Relaxed structures from a DFT study of a regular Al-O bond near the interface of amorphous Al2O3 on amorphous InGa3Zn2O8

They can include metastable forms and reference structures, such as a clean host or a free molecule. Learned potentials proposed many of the starting structures, and made any amorphous part.

A reaction's end (Al52Ga30H2In10O158Zn20), relaxed in r2SCAN:
272
Lattice="11 0 0 0 11 0 0 0 25.3497" pbc="T T T"
Ga 8.35 3.902 0.235
O 7.854 9.374 0.224
O 0.266 9.9 0.285
In 2.501 3.899 0.439
Zn 7.55 0.325 0.718
Zn 3.585 0.671 0.678
O 5.599 7.196 0.744
Ga 9.57 9.085 0.931
Ga 5.529 5.238 0.967
Ga 3.416 7.339 1.012
O 5.774 3.192 1.212
O 3.67 5.467 1.162
O 8.93 5.462 1.165
O 1.495 7.722 1.2
In 10.965 6.184 1.25
O 8.965 2.82 1.617
O 2.974 2.283 1.676
Zn 10.912 2.858 1.703
O 3.276 10.095 1.725
O 0.342 0.977 1.766
Zn 1.424 9.704 1.903
O 8.965 10.548 2.136
O 6.259 0.349 2.187
O 0.771 4.457 2.328
O 9.849 7.79 2.329
Ga 6.028 2.094 2.621
O 5.992 5.51 2.807
Zn 8.283 6.402 2.775
O 3.906 7.815 2.789
O 7.241 7.995 3.123
Ga 10.268 0.367 3.165
Zn 8.683 3.681 3.279
Ga 5.6 7.289 3.339
Ga 3.829 9.851 3.449
Ga 2.812 2.005 3.458
In 7.269 10.012 3.481
O 0.361 9.822 3.597
O 4.636 2.537 3.866
O 7.268 2.457 3.944
Zn 4.76 4.571 3.906
O 0.937 6.71 3.88
Ga 10.695 8.063 3.963
O 2.847 0.336 4.127
Ga 1.253 4.804 4.081
O 10.003 1.862 4.273
O 8.715 5.241 4.312
Zn 2.78 7.131 4.345
O 5.396 9.757 4.396
O 1.743 2.938 4.581
O 3.094 5.201 4.678
O 8.666 10.684 4.915
O 2.925 8.914 5.051
Zn 1.577 10.351 5.126
Ga 8.307 1.525 5.207
O 5.122 7.222 5.169
Ga 5.492 2.448 5.559
O 5.903 4.261 5.621
O 10.026 7.992 5.642
O 0.517 4.687 5.832
Zn 10.717 2.885 5.86
Ga 4.593 8.856 5.986
O 6.649 1.129 6.093
In 7.812 4.986 6.222
Zn 4.799 5.846 6.409
O 8.761 2.86 6.5
In 2.442 3.853 6.531
Zn 10.747 6.32 6.592
O 4.055 2.438 6.735
In 9.137 9.588 6.692
O 0.504 10.294 6.668
O 4.535 10.448 7.001
O 7.101 9.169 7.199
O 0.971 2.43 7.437
Ga 6.313 10.811 7.388
O 9.194 5.736 7.497
O 1.346 7.05 7.458
O 6.312 6.017 7.644
O 3.635 5.09 7.746
Ga 0.844 8.737 7.741
Zn 1.512 0.546 7.775
O 4.207 8.057 7.813
O 8.867 0.258 8.088
Ga 4.462 1.936 8.45
In 8.065 2.227 8.488
O 10.119 8.845 8.48
O 6.149 1.189 8.683
Zn 2.886 6.7 8.704
Ga 3.865 9.799 8.698
In 6.191 7.832 8.763
O 2.006 9.607 8.819
O 3.178 0.754 8.908
Ga 5.465 4.84 8.946
O 7.144 4.008 9.076
Ga 0.391 2.736 9.201
Zn 8.793 5.135 9.267
O 9.679 3.236 9.538
O 5.529 9.727 9.606
O 0.264 0.88 9.719
O 4.519 3.311 9.663
O 1.62 3.969 9.816
Ga 9.609 10.934 9.791
Ga 9.511 7.907 9.927
O 4.866 6.307 9.96
O 7.785 7.319 9.978
Zn 1.937 0.077 10.367
O 10.071 6.235 10.392
Zn 6.358 0.253 10.534
O 8.241 1.025 10.563
O 2.105 6.933 10.612
Ga 3.09 3.361 10.811
O 9.795 9.476 10.997
In 0.752 5.395 11.208
O 3.049 9.774 11.212
O 2.468 1.762 11.49
In 9.201 2.607 11.674
Zn 7.845 6.305 11.725
Ga 4.439 6.375 11.757
Ga 2.205 8.309 11.871
O 5.375 1.039 12.014
O 3.538 4.683 12.039
O 0.018 3.556 12.089
O 8.208 4.455 12.129
Zn 3.786 0.107 12.446
O 6.083 6.891 12.418
O 10.314 1.04 12.799
Ga 1.12 1.499 12.779
Ga 9.844 9.103 12.851
O 3.506 7.502 12.961
O 8.505 7.824 12.963
O 0.648 8.364 12.992
O 0.709 5.659 13.31
O 2.144 0.023 13.431
Ga 6.197 1.868 13.393
Ga 6.75 8.233 13.538
O 8.046 2.114 13.613
O 6.003 3.675 13.667
Zn 4.128 4.141 13.759
Al 7.84 4.107 13.82
O 6.552 10.031 13.767
Al 0.184 4.072 13.874
O 1.353 2.735 14.059
Al 0.748 7.091 14.276
H 0.335 0.102 14.52
O 9.652 9.993 14.456
Ga 9.389 0.963 14.573
O 9.542 4.054 14.601
O 7.5 5.613 14.79
Al 3.78 7.527 14.796
H 0.463 0.607 15.049
O 4.22 5.72 14.996
O 5.519 1.364 15.098
O 5.789 7.621 15.098
O 3.449 9.314 15.104
Al 2.079 10.474 15.11
O 2.135 6.861 15.281
O 10.362 7.268 15.314
Al 6.47 10.839 15.305
O 3.332 3.445 15.509
Al 5.887 5.803 15.629
Al 8.806 6.481 15.704
Al 1.585 2.565 15.828
O 0.888 4.33 15.823
O 8.05 0.396 15.905
O 10.491 1.947 15.938
Al 2.568 5.178 15.851
O 2.344 0.959 16.045
Al 9.998 8.969 15.96
O 0.774 9.555 16.027
O 8.308 8.192 16.104
Al 4.835 2.703 16.161
Al 9.81 3.581 16.398
O 5.845 4.142 16.478
O 5.791 9.806 16.532
Al 6.639 8.213 16.752
Al 4.127 9.354 16.758
O 9.031 5.201 16.942
O 8.122 2.895 16.985
O 4.133 7.647 17.05
O 6.721 6.374 17.197
Al 7.351 4.453 17.383
Al 8.036 1.224 17.478
O 2.656 5.316 17.605
O 4.4 1.957 17.66
O 2.978 10.206 17.659
O 1.644 2.598 17.753
Al 1.232 9.621 17.761
Al 2.774 1.033 17.913
O 10.276 9.13 18.088
O 10.413 3.499 18.195
Al 2.953 6.982 18.168
O 6.617 0.626 18.342
O 1.498 7.969 18.271
Al 1.283 4.358 18.356
O 9.444 0.827 18.476
Al 0.007 1.819 18.495
O 6.942 8.552 18.477
O 0.992 0.229 18.55
O 0.211 5.753 18.588
Al 9.554 5.08 18.96
Al 7.338 6.85 18.951
Al 10.844 7.455 18.966
O 7.597 4.803 19.103
O 9.086 6.887 19.1
Al 5.224 1.574 19.216
Al 9.54 10.258 19.336
Al 6.465 10.075 19.392
O 3.482 0.958 19.67
O 4.812 9.364 19.66
O 3.549 6.801 19.798
O 6.05 2.926 20.138
O 1.967 4.259 20.079
O 6.048 6.457 20.109
O 0.564 1.914 20.218
O 8.05 10.098 20.234
Al 1.076 0.169 20.459
Al 6.23 4.715 20.54
O 5.793 0.476 20.633
O 2.195 9.762 20.593
O 9.874 4.715 20.682
O 0.272 7.512 20.69
Al 4.991 7.845 20.653
Al 3.873 10.494 20.68
Al 3.023 5.503 20.844
O 10.535 10.331 20.757
Al 1.38 3.034 21.247
O 4.453 4.609 21.404
Al 6.652 1.829 21.492
Al 0.124 5.843 21.548
Al 1.815 8.167 21.541
O 6.335 8.6 21.626
O 1.879 6.257 21.947
O 3.672 8.208 21.898
Al 7.695 9.585 21.899
O 8.333 2.354 21.979
O 7.269 4.888 22.044
Al 8.957 4.223 22.153
O 1.085 0.43 22.26
O 2.763 2.457 22.256
O 0.483 3.975 22.405
O 3.996 10.941 22.491
Al 10.712 10.193 22.584
Al 4.205 3.399 22.675
O 9.186 9.067 22.719
O 9.854 6.042 22.776
O 7.186 0.111 22.86
O 5.7 2.468 22.854
Al 2.557 0.831 23.045
O 0.904 8.851 23.042
O 5.071 6.397 23.448
Al 8.522 1.371 23.472
Al 6.645 5.773 23.456
Al 4.277 7.916 23.499
Al 5.455 10.81 23.535
Al 9.313 7.483 23.555
O 10.025 0.486 23.878
O 9.312 3.771 23.952
Al 0.079 3.967 24.083
O 7.645 7.12 24.053
O 5.444 9.151 24.16
O 4.09 3.492 24.435
O 2.946 8.02 24.649
O 2.14 0.554 24.699
Al 5.748 2.604 24.778
O 6.682 4.586 24.837
Al 1.118 8.397 24.788
O 5.163 0.872 24.911
O 7.574 1.923 24.878
O 0.958 5.171 25.006
O 10.332 7.707 24.994
O 0.549 2.599 25.099
Al 6.638 8.2 25.079
Al 0.433 0.754 25.24

A reaction's end (Al52Ga30H2In10O158Zn20), relaxed in r2SCAN:
272
Lattice="11 0 0 0 11 0 0 0 25.3497" pbc="T T T"
Ga 8.368 3.894 0.242
O 7.869 9.366 0.234
O 0.288 9.887 0.285
In 2.514 3.891 0.441
Zn 7.565 0.317 0.718
Zn 3.61 0.662 0.677
O 5.615 7.185 0.748
Ga 9.588 9.076 0.931
Ga 5.543 5.222 0.968
Ga 3.435 7.327 1.006
O 5.781 3.175 1.214
O 3.686 5.457 1.164
O 8.95 5.452 1.172
In 10.982 6.175 1.248
O 1.513 7.71 1.197
O 8.981 2.809 1.625
O 2.99 2.272 1.673
Zn 10.924 2.853 1.697
O 3.294 10.088 1.724
O 0.362 0.972 1.766
Zn 1.444 9.686 1.904
O 8.987 10.541 2.142
O 6.271 0.33 2.182
O 0.795 4.447 2.314
O 9.868 7.784 2.33
Ga 6.036 2.074 2.621
O 6.011 5.49 2.803
Zn 8.306 6.388 2.781
O 3.926 7.807 2.781
O 7.261 7.981 3.117
Ga 10.292 0.363 3.165
Zn 8.686 3.657 3.289
Ga 5.62 7.271 3.319
Ga 3.852 9.844 3.447
Ga 2.821 1.992 3.453
In 7.29 9.997 3.474
O 0.382 9.816 3.603
O 7.278 2.423 3.946
O 4.646 2.518 3.864
Zn 4.778 4.552 3.904
O 0.957 6.704 3.864
Ga 10.716 8.055 3.963
O 2.865 0.326 4.128
Ga 1.269 4.799 4.068
O 10.01 1.842 4.287
O 8.72 5.22 4.317
Zn 2.801 7.12 4.33
O 5.419 9.755 4.396
O 1.751 2.932 4.57
O 3.11 5.191 4.669
O 8.666 10.659 4.935
O 2.953 8.898 5.041
O 5.15 7.205 5.15
Zn 1.607 10.331 5.131
Ga 8.313 1.5 5.22
Ga 5.489 2.424 5.562
O 5.906 4.234 5.618
O 10.05 7.982 5.643
O 0.526 4.691 5.814
Zn 10.699 2.908 5.86
Ga 4.627 8.84 5.971
O 6.655 1.122 6.119
In 7.813 4.972 6.225
Zn 4.81 5.837 6.395
O 8.758 2.843 6.508
In 2.446 3.848 6.513
Zn 10.76 6.312 6.609
O 4.039 2.41 6.724
In 9.126 9.549 6.7
O 0.568 10.279 6.699
O 4.544 10.432 6.997
O 7.09 9.138 7.206
O 0.956 2.461 7.436
Ga 6.322 10.793 7.403
O 9.21 5.7 7.495
O 1.364 7.031 7.473
O 6.324 5.989 7.627
O 3.651 5.065 7.732
Zn 1.491 0.589 7.753
O 4.228 8.031 7.775
Ga 0.872 8.724 7.77
O 8.825 0.23 8.088
Ga 4.426 1.902 8.441
In 8.031 2.214 8.49
O 10.129 8.813 8.457
O 6.112 1.162 8.699
Zn 2.914 6.688 8.691
Ga 3.862 9.764 8.671
In 6.193 7.797 8.765
O 3.129 0.716 8.875
Ga 5.447 4.806 8.928
O 2.037 9.48 8.929
O 7.129 3.992 9.092
Ga 0.37 2.742 9.201
Zn 8.787 5.153 9.281
O 9.656 3.231 9.54
O 5.5 9.688 9.622
O 0.236 0.868 9.678
O 4.485 3.276 9.656
O 1.603 3.953 9.838
Ga 9.567 10.944 9.8
O 4.872 6.288 9.918
O 7.827 7.229 9.929
Ga 9.541 7.878 9.916
O 10.191 6.235 10.333
Zn 1.897 0.045 10.351
Zn 6.277 0.249 10.561
O 8.19 1.029 10.555
O 2.275 6.897 10.707
Ga 3.071 3.315 10.824
O 9.766 9.464 10.969
In 0.802 5.38 11.255
O 2.996 9.835 11.323
O 2.4 1.734 11.501
In 9.167 2.641 11.643
Zn 7.711 6.331 11.715
Ga 4.267 6.436 11.678
Ga 2.177 8.353 11.925
O 5.268 1.085 12.007
O 3.477 4.682 12.017
O 0.004 3.528 12.134
O 8.228 4.521 12.102
O 5.955 6.953 12.35
Zn 3.65 0.205 12.538
O 10.232 1.013 12.74
Ga 1.01 1.522 12.787
Ga 9.808 9.077 12.821
O 8.417 7.857 12.919
O 3.442 7.529 13.02
O 0.578 8.311 12.951
Ga 6.141 1.945 13.332
O 0.729 5.633 13.353
O 1.969 0.073 13.523
O 7.989 2.139 13.522
Ga 6.656 8.265 13.486
O 6.015 3.759 13.594
Zn 4.17 4.261 13.723
O 6.472 10.065 13.712
Al 7.836 4.178 13.787
Al 0.19 4.058 13.929
O 1.381 2.741 14.062
Al 0.724 7.094 14.279
Ga 9.175 0.842 14.392
O 9.668 9.996 14.411
O 9.524 4.112 14.606
O 7.491 5.682 14.755
Al 3.725 7.582 14.835
O 5.543 1.441 15.048
O 4.199 5.788 14.995
O 5.773 7.675 15.09
O 3.372 9.361 15.126
Al 2.072 10.639 15.215
O 2.086 6.878 15.319
O 10.341 7.304 15.314
Al 6.349 10.852 15.26
O 3.396 3.525 15.473
Al 5.878 5.861 15.602
H 0.894 1.017 15.703
Al 8.78 6.52 15.714
H 10.96 1.437 15.788
O 9.988 1.869 15.774
Al 1.884 2.493 15.766
Al 2.565 5.2 15.839
O 7.934 0.329 15.854
O 0.928 4.239 15.874
O 2.971 1.035 16.002
Al 9.983 9.017 15.952
O 0.724 9.693 16.046
O 8.295 8.234 16.105
Al 4.858 2.717 16.15
Al 9.69 3.571 16.385
O 5.844 4.196 16.404
O 5.719 9.841 16.529
Al 6.619 8.269 16.736
Al 4.061 9.395 16.768
O 8.987 5.202 16.94
O 8.034 2.907 17.028
O 4.087 7.68 17.027
O 6.704 6.412 17.182
Al 8.027 1.198 17.409
Al 7.29 4.48 17.387
O 2.657 5.314 17.592
O 4.527 2.133 17.747
O 1.687 2.485 17.708
O 2.909 10.248 17.686
Al 1.18 9.635 17.785
Al 2.97 1.094 17.907
O 10.437 3.436 18.113
Al 2.931 6.985 18.15
O 10.251 9.11 18.087
Al 1.253 4.331 18.247
O 1.474 7.968 18.24
O 6.636 0.614 18.343
O 9.434 0.826 18.436
O 0.178 5.729 18.532
O 6.926 8.574 18.464
O 0.887 0.168 18.639
Al 0.028 1.782 18.557
Al 9.524 5.087 18.942
Al 7.324 6.878 18.938
Al 10.83 7.441 18.939
O 7.574 4.83 19.097
O 9.073 6.888 19.094
Al 5.326 1.607 19.252
Al 9.562 10.27 19.332
Al 6.481 10.088 19.399
O 3.57 0.967 19.651
O 4.82 9.38 19.665
O 3.546 6.813 19.774
O 1.952 4.25 20.02
O 6.051 6.478 20.117
O 6.122 2.942 20.186
O 8.07 10.079 20.228
O 0.572 1.91 20.254
Al 1.053 0.144 20.494
Al 6.248 4.733 20.552
O 2.207 9.767 20.608
O 5.853 0.49 20.656
O 9.876 4.698 20.652
O 0.285 7.498 20.658
Al 4.993 7.858 20.653
Al 3.881 10.504 20.678
Al 3.023 5.488 20.789
O 10.511 10.325 20.799
Al 1.398 3.057 21.234
O 4.452 4.606 21.379
Al 6.697 1.837 21.527
Al 0.131 5.836 21.518
Al 1.825 8.152 21.531
O 6.332 8.62 21.636
O 1.888 6.235 21.912
O 3.678 8.193 21.899
Al 7.712 9.585 21.896
O 8.374 2.355 22.009
O 7.291 4.894 22.051
O 2.773 2.461 22.246
Al 8.983 4.228 22.157
O 1.092 0.409 22.288
O 0.48 3.978 22.392
O 4.013 10.948 22.485
Al 10.714 10.173 22.612
Al 4.218 3.406 22.669
O 9.859 6.041 22.745
O 9.187 9.056 22.739
O 7.213 0.11 22.875
O 5.72 2.483 22.866
Al 2.57 0.833 23.048
O 0.909 8.82 23.039
Al 8.547 1.359 23.492
Al 6.663 5.763 23.468
O 5.087 6.381 23.45
Al 4.295 7.902 23.496
Al 5.473 10.797 23.53
Al 9.325 7.469 23.556
O 10.04 0.47 23.905
O 9.334 3.792 23.966
Al 0.1 3.965 24.08
O 7.66 7.107 24.065
O 5.456 9.14 24.165
O 4.097 3.487 24.432
O 2.962 8.005 24.645
O 2.164 0.552 24.703
Al 5.761 2.599 24.778
O 6.697 4.575 24.847
Al 1.135 8.378 24.786
O 5.184 0.863 24.904
O 7.596 1.922 24.887
O 0.98 5.17 24.998
O 10.346 7.691 24.993
O 0.568 2.593 25.093
Al 6.653 8.194 25.085
Al 0.457 0.745 25.244

A reaction's end (Al52Ga30H2In10O158Zn20), relaxed in r2SCAN:
272
Lattice="11 0 0 0 11 0 0 0 25.3497" pbc="T T T"
Ga 8.376 3.9 0.233
O 7.883 9.38 0.241
O 0.303 9.922 0.296
In 2.524 3.911 0.436
Zn 7.592 0.337 0.715
Zn 3.632 0.687 0.699
O 5.638 7.197 0.765
Ga 9.605 9.097 0.934
Ga 5.555 5.232 0.959
Ga 3.451 7.346 1.007
O 5.808 3.193 1.211
O 3.698 5.475 1.165
O 8.969 5.458 1.157
O 1.531 7.738 1.207
In 10.999 6.198 1.254
O 8.987 2.816 1.618
O 3.013 2.304 1.679
Zn 10.93 2.881 1.708
O 3.316 10.104 1.728
O 0.386 1.003 1.781
Zn 1.465 9.717 1.91
O 9.005 10.563 2.139
O 6.285 0.343 2.169
O 0.804 4.469 2.323
O 9.88 7.798 2.331
Ga 6.046 2.085 2.615
O 6.026 5.494 2.798
Zn 8.321 6.397 2.768
O 3.943 7.824 2.78
O 7.279 7.99 3.117
Ga 10.308 0.381 3.167
Zn 8.688 3.666 3.282
Ga 5.638 7.276 3.302
Ga 3.872 9.858 3.449
Ga 2.83 2.01 3.454
In 7.304 10.008 3.46
O 0.396 9.834 3.603
O 7.285 2.43 3.944
O 4.659 2.528 3.861
Zn 4.787 4.562 3.895
O 0.977 6.721 3.866
Ga 10.735 8.071 3.956
O 2.881 0.342 4.123
Ga 1.284 4.817 4.073
O 10.019 1.858 4.284
O 8.732 5.231 4.305
Zn 2.822 7.134 4.329
O 5.44 9.78 4.397
O 1.762 2.946 4.573
O 3.125 5.204 4.672
O 8.675 10.673 4.925
O 2.974 8.914 5.039
O 5.168 7.218 5.139
Zn 1.628 10.346 5.126
Ga 8.325 1.513 5.215
Ga 5.502 2.434 5.558
O 5.915 4.244 5.611
O 10.058 7.991 5.628
O 0.538 4.704 5.817
Zn 10.711 2.92 5.852
Ga 4.652 8.85 5.965
O 6.672 1.142 6.132
In 7.819 4.989 6.211
Zn 4.817 5.848 6.381
O 8.769 2.864 6.494
In 2.455 3.854 6.517
Zn 10.767 6.326 6.598
O 4.05 2.416 6.72
In 9.124 9.55 6.677
O 0.589 10.292 6.69
O 4.554 10.441 6.994
O 7.091 9.141 7.193
O 0.961 2.463 7.424
Ga 6.333 10.798 7.401
O 9.208 5.733 7.481
O 1.378 7.04 7.453
O 6.327 5.999 7.618
Zn 1.514 0.601 7.737
O 3.667 5.071 7.728
O 4.237 8.037 7.767
Ga 0.89 8.734 7.75
O 8.831 0.237 8.062
Ga 4.439 1.901 8.433
O 10.138 8.812 8.414
In 8.03 2.218 8.46
O 6.121 1.159 8.703
Zn 2.927 6.698 8.675
Ga 3.872 9.767 8.664
In 6.193 7.798 8.762
O 3.137 0.719 8.871
Ga 5.45 4.809 8.914
O 2.048 9.477 8.929
O 7.132 3.993 9.063
Ga 0.374 2.737 9.194
Zn 8.787 5.143 9.254
O 9.655 3.225 9.505
O 5.509 9.691 9.615
O 0.25 0.868 9.677
O 4.504 3.271 9.651
O 1.638 3.93 9.802
Ga 9.575 10.959 9.767
O 4.886 6.279 9.925
O 7.823 7.241 9.922
Ga 9.537 7.873 9.857
Zn 1.912 0.034 10.342
O 10.18 6.235 10.297
O 8.201 1.025 10.545
Zn 6.284 0.248 10.565
O 2.28 6.894 10.662
Ga 3.091 3.304 10.817
O 9.777 9.466 10.907
In 0.817 5.386 11.169
O 3.021 9.826 11.317
O 2.433 1.718 11.509
In 9.145 2.647 11.625
Zn 7.722 6.325 11.701
Ga 4.305 6.395 11.695
Ga 2.206 8.331 11.888
O 5.283 1.048 12.032
O 10.979 3.572 12.029
O 3.5 4.657 12.019
O 8.165 4.499 12.088
O 5.973 6.957 12.345
Zn 3.657 0.172 12.555
Ga 9.805 9.088 12.732
O 10.26 1.099 12.757
Ga 1.05 1.51 12.779
O 8.425 7.862 12.893
O 0.598 8.32 12.907
O 3.438 7.486 13.014
O 0.776 5.619 13.265
Ga 6.142 1.907 13.371
O 1.928 0.017 13.514
Ga 6.663 8.261 13.491
O 7.997 2.158 13.557
O 5.955 3.711 13.635
O 6.497 10.056 13.749
Al 0.151 4.069 13.802
Al 7.801 4.117 13.779
Zn 4.074 4.164 13.76
O 1.35 2.774 14.019
Al 0.766 7.061 14.196
O 9.671 10.063 14.285
Ga 9.396 1.011 14.501
O 9.522 4.082 14.546
O 7.46 5.61 14.754
Al 3.736 7.521 14.842
O 4.18 5.716 15.02
O 5.441 1.395 15.069
O 10.325 7.265 15.143
O 5.757 7.624 15.072
O 3.371 9.32 15.116
Al 1.982 10.459 15.173
O 2.078 6.845 15.301
Al 6.404 10.884 15.274
O 3.277 3.446 15.509
Al 5.859 5.802 15.618
Al 8.797 6.459 15.625
Al 9.95 8.97 15.667
O 7.982 0.509 15.821
O 10.516 1.929 15.827
Al 1.483 2.521 15.803
O 0.808 4.306 15.841
Al 2.511 5.152 15.856
O 8.295 8.17 15.993
O 2.272 0.95 16.056
O 0.643 9.61 16.062
Al 4.785 2.724 16.166
Al 9.863 3.614 16.355
O 5.839 4.139 16.476
O 5.758 9.82 16.5
H 9.095 10.319 16.563
Al 6.636 8.226 16.697
Al 4.089 9.371 16.758
O 8.159 2.926 16.943
O 9.051 5.229 16.893
O 4.112 7.652 17.013
H 9.556 10.009 17.085
O 6.72 6.389 17.171
Al 7.375 4.471 17.348
Al 8.034 1.271 17.459
O 2.647 5.303 17.602
O 4.368 1.949 17.657
O 2.922 10.198 17.665
O 1.614 2.603 17.765
Al 1.155 9.611 17.845
Al 2.729 1.031 17.926
O 10.396 3.504 18.192
Al 2.958 6.971 18.155
O 1.507 7.935 18.247
O 6.621 0.647 18.315
Al 1.293 4.356 18.384
O 6.971 8.587 18.42
O 9.425 0.861 18.512
O 10.414 9.155 18.481
O 0.99 0.268 18.604
Al 0.004 1.847 18.565
O 0.226 5.744 18.66
Al 7.359 6.88 18.913
Al 9.561 5.079 18.985
Al 10.864 7.46 19.049
O 7.614 4.799 19.076
O 9.096 6.878 19.105
Al 5.212 1.585 19.212
Al 6.481 10.1 19.366
Al 9.552 10.331 19.48
O 3.48 0.952 19.682
O 4.84 9.372 19.664
O 3.581 6.807 19.781
O 6.051 2.944 20.125
O 2.018 4.259 20.091
O 6.083 6.482 20.084
O 0.576 1.954 20.271
O 8.029 10.089 20.269
Al 1.087 0.205 20.52
Al 6.257 4.736 20.516
O 5.811 0.497 20.617
O 2.178 9.765 20.609
O 9.884 4.709 20.711
Al 5.015 7.85 20.653
Al 3.871 10.484 20.687
Al 3.058 5.521 20.842
O 0.282 7.501 20.767
O 10.501 10.483 20.902
Al 1.438 3.055 21.277
O 4.495 4.644 21.405
Al 6.659 1.848 21.477
Al 0.16 5.824 21.591
Al 1.824 8.173 21.576
O 6.339 8.578 21.675
O 3.691 8.223 21.895
Al 7.701 9.571 21.935
O 8.341 2.358 21.972
O 7.284 4.905 22.037
O 1.927 6.262 21.965
Al 8.955 4.215 22.159
O 1.149 0.459 22.317
O 2.822 2.48 22.273
O 0.547 4.011 22.422
O 4.032 10.941 22.495
Al 4.25 3.441 22.682
Al 10.739 10.233 22.664
O 9.888 6.028 22.822
O 9.204 9.073 22.756
O 7.207 0.109 22.878
O 5.731 2.491 22.853
Al 2.623 0.86 23.08
O 0.931 8.875 23.073
Al 8.542 1.385 23.471
Al 6.669 5.788 23.456
O 5.092 6.405 23.472
Al 4.311 7.932 23.495
Al 5.485 10.811 23.545
Al 9.344 7.485 23.573
O 10.047 0.513 23.918
O 9.338 3.745 23.945
Al 0.1 3.995 24.089
O 7.672 7.124 24.067
O 5.47 9.159 24.186
O 4.129 3.521 24.443
O 2.186 0.586 24.73
O 2.979 8.031 24.65
Al 5.777 2.615 24.775
O 6.714 4.591 24.833
Al 1.155 8.411 24.806
O 5.182 0.89 24.902
O 7.596 1.933 24.879
O 0.986 5.196 25.009
O 10.364 7.723 25.009
O 0.583 2.628 25.108
Al 6.668 8.206 25.095
Al 0.477 0.783 25.26
